Relaxed structures: Fm-3m ZrB12(111) on R-3m Ti5Al2C3(0001)

1 cell of ZrB12(111) on 3 of Ti5Al2C3(0001), with [1-10] along [10-10]; the film is strained by +1.5% and +1.5% in the plane and −0.1% along its normal. The learned potential PET-MAD placed the film on the substrate, for up to three pairs of terminations. DFT then relaxed up to 6 Å on each side of the interface, with the rest of the substrate held and the rest of the film rigid, and the same atoms of each slab alone.

The interface (6 Al, 36 B, 9 C, 15 Ti and 3 Zr atoms), relaxed in r2SCAN+rVV10:
69
Lattice="0 5.3017 0 -4.5914 -2.6509 0 0 0 40.32" pbc="T T F"
Al -4.586 0.882 6.777
Al -1.525 0.882 6.777
Al -3.055 3.533 6.777
Ti -3.06 0 9.007
Ti -4.59 2.65 9.007
Ti -1.53 2.65 9.007
C -4.59 -0.885 10.168
C -3.06 1.766 10.168
C -1.53 4.417 10.168
Ti -4.591 0.883 11.311
Ti -1.53 0.883 11.311
Ti -3.06 3.534 11.311
Al -3.061 0 13.56
Al 0 0 13.56
Al -1.53 2.651 13.56
Ti -3.061 -1.767 15.843
Ti -1.53 0.884 15.843
Ti 0 3.534 15.843
C -1.534 -0.881 16.908
C -3.064 1.769 16.906
C -0.002 1.769 16.915
Ti -3.065 0.001 18.237
Ti -0.003 0.004 18.237
Ti -1.531 2.651 18.238
C -4.585 0.891 19.454
C -1.542 0.888 19.454
C -3.06 3.526 19.455
Ti -1.533 -0.882 20.595
Ti -0.001 1.768 20.611
Ti -3.063 1.769 20.653
B -3.072 -1.75 22.311
B -3.079 -0.016 22.279
B -0.011 0.026 22.275
B -1.512 0.885 22.31
B -1.509 2.648 22.274
B -0.011 3.52 22.313
B -2.58 -0.877 23.804
B -1.005 0.014 23.805
B -1.023 3.506 23.803
Zr -3.057 1.774 24.268
B -3.564 -0.875 25.17
B -0.512 0.857 25.166
B -0.537 2.649 25.169
B -3.038 0.013 26.61
B -1.561 0.862 26.611
B -1.564 2.661 26.609
B -3.038 3.516 26.61
B -0.005 3.56 26.609
B -0.002 5.265 26.608
B -4.079 -1.785 28.056
B -4.079 0.008 28.057
B -1.04 1.763 28.058
Zr -1.538 -0.887 28.742
B -3.583 0.867 29.414
B -2.032 1.762 29.415
B -3.582 2.658 29.413
B -3.07 -1.743 30.863
B -3.07 -0.031 30.864
B -0.028 0.012 30.862
B -1.51 0.866 30.864
B -1.51 2.657 30.863
B -0.029 3.514 30.864
B -2.56 0.892 32.323
B -4.077 1.764 32.323
B -2.561 2.639 32.323
Zr -0.003 1.771 32.756
B -1.996 -0.087 33.531
B -1.997 3.609 33.54
B -0.608 4.41 33.541

The strained slab of Fm-3m ZrB12(111) alone (36 B and 3 Zr atoms), relaxed in r2SCAN+rVV10:
39
Lattice="0 5.3017 0 -4.5914 -2.6509 0 0 0 25.6" pbc="T T F"
B -3.25 -0.311 7.075
B -0.144 3.208 7.076
B -1.824 0.611 7.382
B -1.707 2.355 7.37
B -3.188 3.23 7.383
B -0.064 4.894 7.387
B -2.553 -0.825 8.623
B -0.976 3.542 8.619
B -1.006 -0.004 8.777
Zr -3.11 1.662 9.457
B -3.548 -0.858 10.043
B -0.506 2.672 10.041
B -0.496 0.883 10.093
B -3.03 0.013 11.511
B -4.589 0.91 11.51
B -1.553 0.862 11.513
B -4.585 2.614 11.51
B -1.556 2.662 11.511
B -3.03 3.517 11.512
B -4.071 -1.785 12.957
B -4.071 0.009 12.958
B -1.032 1.764 12.96
Zr -1.53 4.415 13.643
B -3.575 0.867 14.315
B -2.024 1.762 14.316
B -3.574 2.659 14.315
B -3.062 -1.742 15.765
B -3.062 -0.031 15.765
B -0.02 0.013 15.764
B -1.502 0.866 15.765
B -1.502 2.658 15.764
B -0.022 3.514 15.765
B -2.552 0.892 17.224
B -4.069 1.765 17.225
B -2.553 2.64 17.224
Zr -4.587 -0.879 17.658
B -1.988 -0.087 18.432
B -1.989 3.61 18.441
B -0.6 4.411 18.442
